Relaxed structures from a DFT study of P substituting for Ni at the (101) twin boundary in MnP-type NiSi

They can include metastable forms and reference structures, such as a clean host or a free molecule. Learned potentials proposed many of the starting structures, and made any amorphous part.

A periodic cell (Ni111PSi112), relaxed in r2SCAN with the first 40 atoms held:
224
Lattice="6.6893 7.5588 0 -6.6893 7.5588 0 0 0 26.6576" pbc="T T T"
Si -4.18 5.128 0.208
Si 2.509 5.129 0.208
Si -0.836 4.463 0.3
Ni -2.244 6.385 0.345
Ni 0.572 6.385 0.345
Ni 4.445 6.385 0.345
Si -0.836 12.023 0.3
Ni 0.572 13.943 0.345
Ni -2.636 4.137 1.7
Ni 0.964 4.137 1.699
Ni -2.636 11.696 1.7
Ni 0.964 11.696 1.699
Si 0.841 1.821 1.822
Ni -4.182 7.773 1.778
Ni 2.507 7.773 1.778
Si -2.514 9.378 1.822
Si 0.841 9.38 1.822
Si 4.175 9.378 1.822
Ni -0.835 7.816 1.908
Ni 5.854 7.816 1.908
Ni -0.835 4.036 24.75
Ni -0.835 11.595 24.75
Si -2.514 5.599 24.836
Si 0.841 5.6 24.835
Si 4.175 5.599 24.836
Si 0.841 13.159 24.835
Ni 2.507 3.994 24.88
Ni 2.507 11.553 24.88
Ni -5.725 7.917 24.958
Ni -2.636 7.916 24.958
Ni 0.964 7.916 24.958
Ni 4.053 7.916 24.958
Ni -2.244 2.605 26.313
Ni 0.572 2.605 26.313
Ni -2.244 10.165 26.313
Ni 0.572 10.164 26.313
Si -0.836 8.243 26.357
Si 5.853 8.243 26.357
Si -4.18 8.908 26.449
Si 2.509 8.908 26.449
Si -2.503 6.303 2.584
Si 0.833 6.301 2.583
Si 4.18 6.303 2.583
Si 0.832 13.862 2.583
Si -0.834 4.366 3.195
Si -0.839 11.926 3.188
Si 2.509 4.401 3.316
Si 2.51 11.963 3.309
Si -4.179 8.857 3.825
Si 2.506 8.859 3.825
Si -0.837 1.301 3.882
Si -0.835 8.859 3.882
Ni -2.505 2.864 4.02
Ni 0.833 2.862 4.023
Ni -2.504 10.42 4.024
Ni 0.83 10.425 4.018
Ni -4.179 6.606 4.129
Ni -0.833 6.569 4.141
Ni 2.506 6.606 4.134
Ni -0.84 14.129 4.135
Ni -5.844 8.205 5.446
Ni 0.843 8.208 5.448
Ni 4.17 8.207 5.447
Ni -0.831 4.363 5.504
Ni 2.51 4.361 5.546
Ni -2.506 8.206 5.453
Ni -0.837 11.917 5.494
Ni 2.513 11.917 5.532
Si -2.504 5.943 5.684
Si 0.839 5.947 5.696
Si 4.184 5.946 5.688
Si 0.835 13.495 5.668
Si 0.839 2.848 6.287
Si -2.505 2.851 6.287
Si -2.502 10.409 6.292
Si 0.832 10.408 6.285
Si -4.175 8.485 7.016
Si -0.828 8.472 7.025
Si 2.508 8.48 7.023
Si 5.847 8.478 7.001
Si -4.18 5.391 7.631
Si -0.85 12.933 7.636
Si -0.816 5.387 7.652
Si 2.508 5.395 7.656
Ni -0.826 3.127 7.848
Ni -5.861 6.972 7.766
Ni -2.506 6.974 7.804
Ni 0.843 6.971 7.813
Ni 4.184 6.97 7.814
Ni 2.511 3.126 7.864
Ni -0.833 10.679 7.862
Ni 2.506 10.682 7.861
Ni 0.881 4.745 9.238
Ni -2.501 4.763 9.166
Ni 4.143 4.765 9.202
Ni 0.839 12.292 9.172
Ni -4.184 8.48 9.28
Ni -0.825 8.471 9.292
Ni 2.515 8.478 9.285
Ni 5.859 8.463 9.266
Si -2.502 10.034 9.433
Si 4.189 10.034 9.412
Si 0.831 2.479 9.454
Si 0.841 10.033 9.467
Si -5.841 6.932 9.991
Si 0.854 6.937 10.071
Si -2.549 6.982 10.082
Si 4.225 6.965 10.099
Si -4.164 5.041 10.72
Si -0.853 5.079 10.725
Si -0.844 12.595 10.72
Si 2.525 5.046 10.945
Si -0.878 1.913 11.448
Ni -2.482 3.534 11.397
Ni -2.491 11.105 11.41
Ni 0.79 3.507 11.508
Si -4.146 9.534 11.468
Si -0.822 9.54 11.492
Si 2.523 9.554 11.48
Ni 0.85 11.144 11.476
Ni -4.303 7.211 11.615
Ni -0.826 7.239 11.58
Ni 6.015 7.19 11.615
Ni 2.514 7.262 11.562
Ni -3.932 4.925 12.969
Ni -1.141 4.986 13.015
Si 4.219 6.845 12.982
Ni -1.006 12.477 12.969
Si -2.536 6.865 13.052
Si 0.852 7.039 13.08
Si 0.865 13.783 13.11
P 1.018 4.601 13.404
Si 0.841 2.136 13.459
Si 0.837 10.288 13.527
Si -2.497 3.061 13.599
Si -2.484 10.632 13.588
Ni -3.875 8.741 13.664
Ni -0.958 8.706 13.681
Ni 2.635 8.704 13.663
Ni 5.559 8.708 13.661
Ni -0.616 3.478 14.976
Ni 2.293 3.493 14.97
Ni -0.769 10.997 15.048
Ni 2.452 10.995 15.041
Si -4.176 5.749 15.139
Ni -5.854 7.356 15.091
Si -0.85 13.305 15.124
Si -0.853 5.808 15.241
Ni -2.525 7.344 15.244
Ni 4.13 7.266 15.185
Si 2.471 5.756 15.325
Ni 0.848 7.375 15.255
Si -0.854 1.25 15.884
Si -4.197 8.842 15.909
Si -0.847 8.857 15.939
Si 2.522 8.864 15.931
Si -2.462 3.209 16.522
Si -2.549 10.78 16.525
Si 0.844 10.745 16.623
Si 0.824 3.143 16.688
Si 0.835 13.82 17.144
Si -2.522 6.285 17.227
Si 4.195 6.266 17.234
Si 0.826 6.27 17.253
Ni -0.838 12.263 17.349
Ni -0.85 4.702 17.372
Ni 2.501 4.687 17.399
Ni 4.198 8.546 17.45
Ni 2.518 12.27 17.352
Ni 0.815 0.952 17.454
Ni 0.835 8.546 17.487
Ni -2.528 8.572 17.468
Ni -2.496 3.208 18.833
Ni -4.201 6.919 18.784
Ni -0.849 6.919 18.808
Ni 2.517 6.918 18.809
Ni 5.861 6.911 18.788
Ni -2.529 10.766 18.837
Ni 0.823 3.209 18.897
Ni 0.836 10.763 18.863
Si -0.839 1.609 19.035
Si -4.198 9.18 19.019
Si -0.85 9.186 19.021
Si 2.522 9.186 19.004
Si -0.836 12.26 19.623
Si 2.507 12.27 19.62
Si -0.849 4.717 19.653
Si 2.51 4.716 19.664
Si -5.861 6.63 20.368
Si -2.521 6.643 20.366
Si 0.832 6.645 20.371
Si 4.192 6.638 20.368
Si 0.832 2.169 20.993
Si -2.51 9.734 20.969
Si 0.836 9.725 20.974
Si 4.18 9.738 20.964
Ni -4.185 8.144 21.119
Ni 2.514 8.153 21.119
Ni -2.527 4.439 21.203
Ni 0.833 4.438 21.216
Ni 5.85 8.144 21.162
Ni -0.84 8.152 21.157
Ni -2.502 11.993 21.205
Ni 0.841 11.989 21.2
Ni -0.844 2.797 22.522
Ni -4.18 10.393 22.528
Ni -0.838 10.353 22.52
Ni 2.507 10.389 22.526
Ni -5.86 6.646 22.633
Ni -2.512 6.646 22.634
Ni 0.829 6.647 22.636
Ni 4.189 6.644 22.635
Si -4.187 5.081 22.833
Si -0.844 5.086 22.778
Si 2.51 5.085 22.832
Si -0.833 12.639 22.777
Si -4.182 8.186 23.346
Si 2.509 8.183 23.344
Si -0.839 8.147 23.464
Si 5.85 8.149 23.469
Si 0.831 2.524 24.073
Si -2.505 10.083 24.074
Si 0.831 10.081 24.073
Si 4.181 10.082 24.076

A slab (Ni111PSi112), relaxed in r2SCAN with the first 40 atoms held:
224
Lattice="6.6893 7.5588 0 -6.6893 7.5588 0 0 0 38.27" pbc="T T F"
Ni -0.835 4.032 16.086
Ni -0.835 11.591 16.086
Ni 2.51 3.987 16.232
Si -2.513 5.596 16.167
Si 0.843 5.596 16.166
Si 4.176 5.596 16.167
Ni 2.51 11.546 16.232
Si 0.843 13.155 16.166
Ni -5.717 7.916 16.297
Ni -2.641 7.917 16.297
Ni 0.972 7.916 16.297
Ni 4.048 7.916 16.297
Ni -2.233 2.606 17.647
Ni 0.563 2.605 17.648
Ni -2.233 10.165 17.647
Ni 0.563 10.163 17.648
Si -0.835 8.24 17.679
Si 5.854 8.24 17.679
Si -4.179 8.942 17.774
Si 2.51 8.942 17.774
Si -4.178 5.164 18.203
Si 2.511 5.164 18.203
Si -0.835 4.461 18.295
Ni -2.232 6.383 18.331
Ni 0.562 6.382 18.329
Ni 4.457 6.383 18.331
Si -0.835 12.02 18.295
Ni 0.562 13.941 18.329
Ni -2.638 4.144 19.686
Ni 0.971 4.143 19.681
Ni -2.638 11.704 19.686
Ni 0.971 11.702 19.681
Si 0.845 1.825 19.814
Ni -4.18 7.777 19.752
Ni 2.509 7.777 19.752
Si -2.514 9.383 19.81
Si 0.845 9.383 19.814
Si 4.175 9.383 19.81
Ni -0.833 7.823 19.89
Ni 5.856 7.823 19.89
Ni -0.837 3.465 6.48
Ni 2.363 3.484 6.495
Si -4.094 5.66 6.495
Si -0.846 5.719 6.526
Si 2.43 5.683 6.506
Ni -5.729 7.229 6.545
Ni 4.085 7.235 6.547
Ni -2.555 7.295 6.528
Ni 0.861 7.295 6.526
Ni 2.657 11.023 6.493
P -0.834 11.113 6.573
Si -0.825 13.45 6.551
Si 2.519 8.85 7.043
Si -4.191 8.868 7.029
Si -0.828 1.225 7.055
Si -0.843 8.694 7.129
Si -2.438 3.119 7.923
Si 0.767 3.123 7.92
Si -2.664 10.731 7.916
Si 0.995 10.725 7.915
Si 4.139 6.238 8.548
Si -2.485 6.291 8.526
Si 0.809 6.291 8.524
Si 0.888 13.795 8.547
Ni -0.832 12.258 8.683
Ni -4.122 4.714 8.759
Ni -0.838 4.719 8.771
Ni 2.455 4.721 8.759
Ni -5.843 8.496 8.771
Ni 4.181 8.495 8.774
Ni -2.508 8.577 8.768
Ni 0.831 8.573 8.769
Ni -4.156 6.921 10.145
Ni -0.837 6.942 10.148
Ni 2.483 6.921 10.144
Ni 5.855 6.887 10.119
Ni -2.485 3.196 10.195
Ni 0.814 3.199 10.193
Ni -2.527 10.779 10.182
Ni 0.855 10.776 10.182
Si -0.834 1.582 10.313
Si -4.199 9.178 10.312
Si -0.838 9.201 10.323
Si 2.526 9.176 10.308
Si -4.157 4.723 10.993
Si -0.835 4.726 11.001
Si 2.49 4.724 10.994
Si -0.833 12.26 10.964
Si -5.854 6.635 11.691
Si -2.498 6.638 11.715
Si 0.827 6.639 11.715
Si 4.185 6.637 11.69
Si 0.826 2.169 12.292
Si -2.511 9.732 12.29
Si 0.843 9.731 12.289
Si 4.195 9.725 12.292
Ni -4.184 8.153 12.446
Ni 2.515 8.152 12.445
Ni 5.857 8.139 12.489
Ni -0.835 8.162 12.485
Ni -2.512 11.987 12.536
Ni 0.846 11.986 12.537
Ni -2.506 4.429 12.56
Ni 0.839 4.431 12.56
Ni -0.836 10.345 13.847
Ni -0.836 2.788 13.854
Ni -4.184 10.383 13.854
Ni 2.512 10.382 13.854
Ni -5.86 6.639 13.967
Ni -2.507 6.644 13.979
Ni 0.834 6.644 13.979
Ni 4.189 6.639 13.966
Si -0.836 5.082 14.12
Si -0.835 12.632 14.107
Si -4.183 5.074 14.173
Si 2.514 5.075 14.172
Si -4.181 8.18 14.674
Si 2.512 8.179 14.673
Si -0.835 8.145 14.798
Si 5.855 8.143 14.799
Si 0.834 2.521 15.408
Si -2.507 10.081 15.405
Si 0.835 10.081 15.405
Si 4.184 10.08 15.407
Si -2.505 6.31 20.572
Si 0.833 6.307 20.57
Si 4.184 6.311 20.572
Si 0.833 13.866 20.57
Si -0.834 4.371 21.178
Si -0.834 11.93 21.178
Si 2.508 4.407 21.302
Si 2.508 11.966 21.302
Si -4.18 8.861 21.81
Si 2.509 8.861 21.81
Si -0.836 1.305 21.868
Si -0.836 8.863 21.868
Ni -2.504 2.867 22.01
Ni 0.832 2.869 22.005
Ni -2.504 10.426 22.01
Ni 0.832 10.428 22.005
Ni -4.184 6.611 22.124
Ni -0.834 6.575 22.129
Ni 2.506 6.611 22.123
Ni -0.834 14.134 22.128
Ni -5.846 8.215 23.443
Ni -2.513 8.213 23.439
Ni 0.843 8.215 23.443
Ni 4.176 8.213 23.438
Ni -0.829 4.373 23.489
Ni 2.505 4.374 23.531
Ni -0.829 11.932 23.489
Ni 2.504 11.933 23.531
Si -2.506 5.947 23.669
Si 4.184 5.947 23.668
Si 0.836 5.962 23.691
Si 0.836 13.521 23.691
Si -2.507 2.857 24.276
Si 0.834 2.857 24.274
Si -2.507 10.416 24.276
Si 0.834 10.416 24.274
Si -4.186 8.499 25.011
Si -0.829 8.493 25.006
Si 2.503 8.499 25.011
Si 5.861 8.493 25.005
Si -4.189 5.409 25.646
Si -0.83 5.401 25.632
Si 2.501 5.409 25.646
Si -0.83 12.96 25.632
Ni -0.838 3.146 25.838
Ni 2.509 3.149 25.844
Ni -5.856 6.983 25.839
Ni -2.508 6.989 25.758
Ni 0.833 6.983 25.839
Ni 4.181 6.989 25.758
Ni -0.838 10.705 25.838
Ni 2.508 10.708 25.844
Ni -2.506 4.735 27.177
Ni 4.183 4.734 27.177
Ni 0.836 4.788 27.213
Ni 0.836 12.347 27.213
Ni -4.194 8.467 27.277
Ni -0.822 8.467 27.277
Ni 2.495 8.467 27.277
Ni 5.868 8.467 27.276
Si 0.836 2.502 27.406
Si -2.508 10.051 27.445
Si 0.836 10.061 27.406
Si 4.181 10.051 27.444
Si -2.507 6.918 27.982
Si 4.182 6.918 27.981
Si -5.853 6.974 28.2
Si 0.836 6.974 28.2
Si -4.162 5.032 28.789
Si -0.854 5.032 28.79
Si 2.527 5.032 28.789
Si -0.853 12.59 28.79
Si -0.848 1.976 29.343
Si -0.847 9.535 29.345
Si 2.517 9.533 29.349
Ni 0.836 3.499 29.448
Si -4.172 9.534 29.35
Ni 0.837 11.058 29.447
Ni -2.51 3.536 29.617
Ni -2.509 11.095 29.617
Ni -3.931 7.224 29.693
Ni -1.085 7.225 29.694
Ni 2.759 7.224 29.693
Ni 5.604 7.225 29.693
Ni -0.414 5.062 30.995
Ni 2.089 5.064 30.993
Si -2.507 5.74 30.985
Si 4.182 5.74 30.985
Ni -0.414 12.621 30.995
Ni 2.089 12.622 30.994
Si -5.854 7.009 31.051
Si 0.837 7.009 31.051
Si -2.505 8.928 31.168
Si 4.184 8.926 31.167
Ni -0.34 1.395 31.419
Ni -4.669 8.946 31.43
Ni 2.02 8.947 31.428
Ni -0.341 8.951 31.421
Si 0.845 3.291 31.794
Si 0.841 10.849 31.793

A slab (Ni111PSi112), relaxed in r2SCAN with the first 40 atoms held:
224
Lattice="6.6893 7.5588 0 -6.6893 7.5588 0 0 0 38.27" pbc="T T F"
Ni -0.835 4.032 16.086
Ni -0.835 11.591 16.086
Ni 2.51 3.987 16.232
Si -2.513 5.596 16.167
Si 0.843 5.596 16.166
Si 4.176 5.596 16.167
Ni 2.51 11.546 16.232
Si 0.843 13.155 16.166
Ni -5.717 7.916 16.297
Ni -2.641 7.917 16.297
Ni 0.972 7.916 16.297
Ni 4.048 7.916 16.297
Ni -2.233 2.606 17.647
Ni 0.563 2.605 17.648
Ni -2.233 10.165 17.647
Ni 0.563 10.163 17.648
Si -0.835 8.24 17.679
Si 5.854 8.24 17.679
Si -4.179 8.942 17.774
Si 2.51 8.942 17.774
Si -4.178 5.164 18.203
Si 2.511 5.164 18.203
Si -0.835 4.461 18.295
Ni -2.232 6.383 18.331
Ni 0.562 6.382 18.329
Ni 4.457 6.383 18.331
Si -0.835 12.02 18.295
Ni 0.562 13.941 18.329
Ni -2.638 4.144 19.686
Ni 0.971 4.143 19.681
Ni -2.638 11.704 19.686
Ni 0.971 11.702 19.681
Si 0.845 1.825 19.814
Ni -4.18 7.777 19.752
Ni 2.509 7.777 19.752
Si -2.514 9.383 19.81
Si 0.845 9.383 19.814
Si 4.175 9.383 19.81
Ni -0.833 7.823 19.89
Ni 5.856 7.823 19.89
P 4.175 9.568 5.401
Ni -1.079 3.415 6.467
Ni 2.534 3.543 6.491
Si -4.145 5.662 6.517
Si -0.871 5.66 6.513
Si 2.47 5.797 6.537
Ni 4.181 7.41 6.457
Ni 2.748 10.976 6.472
Ni -0.862 11.104 6.488
Si -0.797 13.357 6.539
Ni -5.743 7.285 6.565
Ni -2.508 7.267 6.551
Ni 0.727 7.283 6.563
Si -0.892 8.897 7.044
Si -0.829 1.225 7.136
Si 2.501 8.784 7.136
Si -4.124 8.895 7.05
Si 0.779 3.19 7.797
Si 0.89 10.751 7.797
Si -2.507 10.736 7.89
Si -2.507 3.109 8.088
Si -2.506 6.267 8.535
Si 0.8 6.269 8.541
Si 4.182 6.279 8.475
Si 0.872 13.828 8.543
Ni 2.496 4.748 8.719
Ni -0.822 12.306 8.721
Ni 0.872 0.998 8.758
Ni -0.845 4.686 8.754
Ni -2.503 8.543 8.782
Ni 4.184 8.512 8.85
Ni 0.794 8.557 8.755
Ni 2.52 12.247 8.753
Ni 0.842 3.206 10.142
Ni -4.17 6.915 10.141
Ni -0.845 6.912 10.146
Ni 2.503 6.921 10.138
Ni 5.858 6.918 10.146
Ni 0.828 10.767 10.14
Ni -2.508 10.783 10.173
Si -0.808 1.61 10.334
Ni -2.509 3.203 10.284
Si -4.173 9.185 10.298
Si -0.844 9.179 10.312
Si 2.478 9.175 10.318
Si -0.822 4.713 11.001
Si 2.508 4.722 10.963
Si -0.832 12.276 10.969
Si 2.499 12.278 10.997
Si -5.853 6.633 11.702
Si -2.505 6.633 11.711
Si 0.833 6.632 11.701
Si 4.182 6.644 11.697
Si 0.846 2.181 12.273
Si -2.505 9.737 12.28
Si 0.826 9.742 12.271
Si 4.183 9.709 12.329
Ni -4.179 8.157 12.441
Ni 2.492 8.15 12.45
Ni 0.856 4.43 12.549
Ni 5.871 8.149 12.493
Ni -0.833 8.156 12.482
Ni -2.513 11.994 12.54
Ni 0.833 11.99 12.55
Ni -2.512 4.427 12.564
Ni -0.839 10.348 13.848
Ni -0.825 2.785 13.852
Ni -4.178 10.384 13.854
Ni 2.498 10.382 13.857
Ni -5.857 6.643 13.977
Ni -2.504 6.643 13.976
Ni 0.83 6.644 13.977
Ni 4.184 6.644 13.968
Si -0.832 5.076 14.112
Si -0.84 12.639 14.111
Si -4.182 5.073 14.173
Si 2.512 5.077 14.172
Si -4.18 8.182 14.671
Si 2.507 8.181 14.676
Si -0.836 8.146 14.795
Si 5.857 8.144 14.801
Si 0.839 2.522 15.409
Si -2.506 10.081 15.405
Si 0.83 10.08 15.408
Si 4.183 10.082 15.402
Si -2.507 6.311 20.571
Si 0.832 6.307 20.571
Si 4.185 6.311 20.574
Si 0.836 13.866 20.568
Si -0.835 4.374 21.178
Si -0.832 11.93 21.178
Si 2.507 4.408 21.304
Si 2.509 11.966 21.304
Si -4.18 8.864 21.809
Si 2.51 8.861 21.811
Si -0.833 1.304 21.864
Si -0.837 8.867 21.865
Ni -2.502 2.867 22.008
Ni 0.829 2.872 22.003
Ni -2.504 10.431 22.011
Ni 0.834 10.429 22.005
Ni -4.183 6.612 22.124
Ni -0.838 6.578 22.129
Ni 2.504 6.612 22.125
Ni -0.827 14.133 22.127
Ni -5.846 8.217 23.438
Ni -2.511 8.22 23.439
Ni 0.833 8.22 23.44
Ni 4.188 8.211 23.432
Ni -0.834 4.377 23.492
Ni 2.5 4.382 23.534
Ni -0.822 11.933 23.49
Ni 2.51 11.931 23.534
Si 4.188 5.943 23.659
Si -2.508 5.955 23.673
Si 0.83 5.968 23.694
Si 0.843 13.522 23.696
Si -2.499 2.85 24.272
Si 0.828 2.861 24.271
Si -2.507 10.426 24.278
Si 0.838 10.42 24.278
Si -0.819 0.934 25.015
Si -4.188 8.513 24.998
Si -0.834 8.499 25.015
Si 2.505 8.5 24.982
Si -0.839 5.408 25.632
Si -0.819 12.962 25.636
Si -4.181 5.4 25.652
Si 2.489 5.418 25.656
Ni 4.188 6.991 25.737
Ni -0.84 3.149 25.845
Ni 2.497 3.161 25.835
Ni -5.842 6.984 25.837
Ni -2.519 6.999 25.767
Ni 0.82 6.989 25.835
Ni -0.834 10.709 25.843
Ni 2.529 10.701 25.847
Ni 4.176 4.74 27.169
Ni -2.497 4.754 27.2
Ni 0.81 4.789 27.236
Ni 2.514 8.475 27.224
Ni 0.855 12.342 27.23
Ni -0.794 0.917 27.295
Ni -4.201 8.484 27.259
Ni -0.837 8.479 27.294
Si 0.824 2.522 27.42
Si -2.507 10.065 27.441
Si 0.825 10.058 27.403
Si 4.239 10.063 27.462
Si 4.185 6.927 27.943
Si -2.526 6.937 27.994
Si -5.825 6.976 28.19
Si 0.805 6.997 28.181
Si -4.155 5.042 28.831
Si -0.853 5.055 28.832
Si 2.519 5.062 28.78
Si -0.862 12.587 28.774
Si 2.571 9.568 29.217
Si -4.18 9.549 29.291
Si -0.85 9.539 29.413
Si -0.822 1.935 29.526
Ni 0.817 3.499 29.51
Ni 0.846 11.057 29.463
Ni 5.659 7.249 29.61
Ni 2.684 7.29 29.57
Ni -2.53 11.085 29.595
Ni -2.479 3.562 29.659
Ni -3.928 7.242 29.732
Ni -1.114 7.24 29.712
Ni -0.373 5.145 31.036
Ni 2.148 5.212 30.962
Si -2.523 5.703 30.985
Si -5.86 6.968 31.031
Si 0.865 7.121 31.04
Ni 2.042 12.577 31.034
Ni -0.512 12.698 30.967
Si 4.148 8.575 31.145
Si 4.178 6.118 31.228
Si -2.677 8.945 31.171
Ni 1.93 9.183 31.23
Ni -4.941 9.013 31.285
Ni -0.483 8.897 31.527
Si 0.992 3.471 31.809
Si 0.517 10.879 31.782

A slab (Ni111PSi112), relaxed in r2SCAN with the first 40 atoms held:
224
Lattice="6.6893 7.5588 0 -6.6893 7.5588 0 0 0 38.27" pbc="T T F"
Ni -0.835 4.032 16.086
Ni -0.835 11.591 16.086
Ni 2.51 3.987 16.232
Si -2.513 5.596 16.167
Si 0.843 5.596 16.166
Si 4.176 5.596 16.167
Ni 2.51 11.546 16.232
Si 0.843 13.155 16.166
Ni -5.717 7.916 16.297
Ni -2.641 7.917 16.297
Ni 0.972 7.916 16.297
Ni 4.048 7.916 16.297
Ni -2.233 2.606 17.647
Ni 0.563 2.605 17.648
Ni -2.233 10.165 17.647
Ni 0.563 10.163 17.648
Si -0.835 8.24 17.679
Si 5.854 8.24 17.679
Si -4.179 8.942 17.774
Si 2.51 8.942 17.774
Si -4.178 5.164 18.203
Si 2.511 5.164 18.203
Si -0.835 4.461 18.295
Ni -2.232 6.383 18.331
Ni 0.562 6.382 18.329
Ni 4.457 6.383 18.331
Si -0.835 12.02 18.295
Ni 0.562 13.941 18.329
Ni -2.638 4.144 19.686
Ni 0.971 4.143 19.681
Ni -2.638 11.704 19.686
Ni 0.971 11.702 19.681
Si 0.845 1.825 19.814
Ni -4.18 7.777 19.752
Ni 2.509 7.777 19.752
Si -2.514 9.383 19.81
Si 0.845 9.383 19.814
Si 4.175 9.383 19.81
Ni -0.833 7.823 19.89
Ni 5.856 7.823 19.89
Ni -0.82 3.432 6.463
Ni 2.548 3.57 6.483
Si -4.042 5.639 6.525
Si -0.974 5.645 6.532
Si 2.188 5.757 6.482
Ni 2.492 10.986 6.466
Ni -0.872 11.126 6.482
Si -0.514 13.315 6.488
Ni -5.57 7.306 6.58
Ni -2.516 7.301 6.574
Ni 0.561 7.309 6.578
P 4.189 7.324 6.587
Si -0.625 1.244 6.949
Si 2.305 8.799 6.957
Si -0.941 8.947 7.083
Si -4.078 8.95 7.082
Si -2.507 3.114 7.824
Si 0.862 3.197 7.87
Si -2.506 10.788 7.91
Si 0.809 10.752 7.872
Si 4.183 6.209 8.643
Si -2.508 6.282 8.576
Si 0.758 6.294 8.565
Si 0.913 13.852 8.569
Ni 2.457 4.771 8.741
Ni 4.187 8.48 8.679
Ni -0.782 12.327 8.745
Ni -0.866 4.682 8.752
Ni -5.789 8.563 8.782
Ni -2.505 8.57 8.826
Ni 0.766 8.562 8.784
Ni 2.54 12.241 8.752
Ni -2.508 3.168 10.133
Ni 2.478 6.928 10.146
Ni 0.824 3.214 10.173
Ni -4.157 6.93 10.172
Ni -0.859 6.927 10.178
Ni 5.883 6.925 10.154
Si 2.506 9.17 10.249
Ni -2.508 10.807 10.192
Ni 0.848 10.771 10.175
Si -0.834 1.608 10.263
Si -4.173 9.205 10.331
Si -0.844 9.198 10.346
Si -4.163 4.714 10.984
Si -0.851 4.708 10.989
Si 2.49 4.725 10.984
Si -0.814 12.276 10.991
Si -5.839 6.632 11.715
Si -2.507 6.624 11.736
Si 0.82 6.635 11.714
Si 4.182 6.648 11.694
Si 0.832 2.179 12.277
Si -2.506 9.748 12.297
Si 0.84 9.736 12.28
Si 4.185 9.727 12.254
Ni 2.508 8.155 12.429
Ni -4.177 8.164 12.454
Ni -0.839 8.161 12.496
Ni 5.859 8.152 12.469
Ni -2.514 12.005 12.541
Ni -2.513 4.418 12.559
Ni 0.833 4.432 12.554
Ni 0.857 11.99 12.556
Ni -0.842 2.783 13.84
Ni 2.515 10.377 13.846
Ni 2.504 2.829 13.856
Ni -0.832 10.35 13.851
Ni -5.853 6.645 13.98
Ni -2.505 6.647 13.991
Ni 0.827 6.646 13.979
Ni 4.186 6.641 13.968
Si -0.838 5.076 14.116
Si -0.833 12.638 14.111
Si -4.178 5.071 14.178
Si 2.507 5.078 14.172
Si -4.181 8.188 14.679
Si 2.512 8.179 14.665
Si 5.852 8.144 14.788
Si -0.835 8.15 14.805
Si 0.828 2.522 15.404
Si -2.506 10.084 15.405
Si 0.84 10.081 15.404
Si 4.183 10.077 15.403
Si -2.505 6.31 20.572
Si 0.833 6.307 20.57
Si 4.185 6.311 20.572
Si 0.834 13.866 20.57
Si -0.833 4.372 21.179
Si -0.833 11.931 21.179
Si 2.508 4.408 21.303
Si 2.508 11.967 21.303
Si -4.179 8.863 21.81
Si 2.51 8.862 21.81
Si -0.835 1.305 21.868
Si -0.835 8.864 21.868
Ni -2.504 2.869 22.01
Ni 0.832 2.87 22.005
Ni -2.503 10.428 22.01
Ni 0.832 10.429 22.005
Ni -4.183 6.612 22.124
Ni -0.834 6.577 22.129
Ni 2.506 6.612 22.124
Ni -0.833 14.136 22.129
Ni -5.845 8.217 23.444
Ni -2.512 8.216 23.44
Ni 0.844 8.217 23.444
Ni 4.177 8.216 23.439
Ni -0.828 4.376 23.49
Ni 2.506 4.377 23.532
Ni -0.828 11.935 23.49
Ni 2.506 11.936 23.532
Si -2.505 5.95 23.67
Si 4.185 5.95 23.669
Si 0.837 5.965 23.692
Si 0.837 13.524 23.692
Si -2.505 2.859 24.276
Si 0.835 2.86 24.275
Si -2.505 10.419 24.276
Si 0.835 10.419 24.275
Si -0.828 0.938 25.006
Si -4.185 8.503 25.012
Si -0.828 8.497 25.007
Si 2.504 8.502 25.011
Si -4.187 5.412 25.647
Si -0.829 5.404 25.633
Si 2.502 5.413 25.647
Si -0.829 12.963 25.633
Ni -0.836 3.149 25.839
Ni 2.51 3.153 25.845
Ni -5.854 6.987 25.84
Ni -2.507 6.993 25.759
Ni 0.835 6.987 25.84
Ni 4.182 6.993 25.759
Ni -0.836 10.708 25.839
Ni 2.51 10.712 25.845
Ni -2.504 4.739 27.179
Ni 4.185 4.739 27.179
Ni 0.837 4.793 27.215
Ni 0.838 12.352 27.215
Ni -4.192 8.471 27.279
Ni -0.82 8.471 27.278
Ni 2.497 8.471 27.278
Ni 5.87 8.471 27.277
Si 0.838 2.506 27.407
Si -2.507 10.055 27.446
Si 0.838 10.065 27.407
Si 4.183 10.055 27.445
Si -2.505 6.922 27.983
Si 4.184 6.922 27.982
Si -5.851 6.979 28.201
Si 0.838 6.979 28.201
Si -4.16 5.037 28.791
Si -0.852 5.036 28.793
Si 2.529 5.037 28.79
Si -0.852 12.595 28.792
Si -0.846 1.98 29.343
Si -0.845 9.539 29.346
Si 2.519 9.537 29.349
Ni 0.838 3.503 29.45
Si -4.17 9.538 29.351
Ni 0.839 11.062 29.45
Ni -2.508 3.54 29.619
Ni -2.508 11.1 29.619
Ni -3.928 7.229 29.695
Ni -1.084 7.23 29.696
Ni 2.761 7.229 29.694
Ni 5.605 7.231 29.695
Ni -0.411 5.067 30.998
Ni 2.091 5.069 30.995
Si -2.505 5.743 30.988
Si 4.184 5.745 30.987
Ni -0.412 12.627 30.997
Ni 2.09 12.627 30.996
Si -5.852 7.015 31.052
Si 0.839 7.015 31.052
Si -2.503 8.925 31.167
Si 4.186 8.931 31.167
Ni -0.338 1.402 31.419
Ni -4.667 8.951 31.431
Ni -0.338 8.957 31.422
Ni 2.022 8.954 31.428
Si 0.848 3.297 31.797
Si 0.842 10.856 31.797
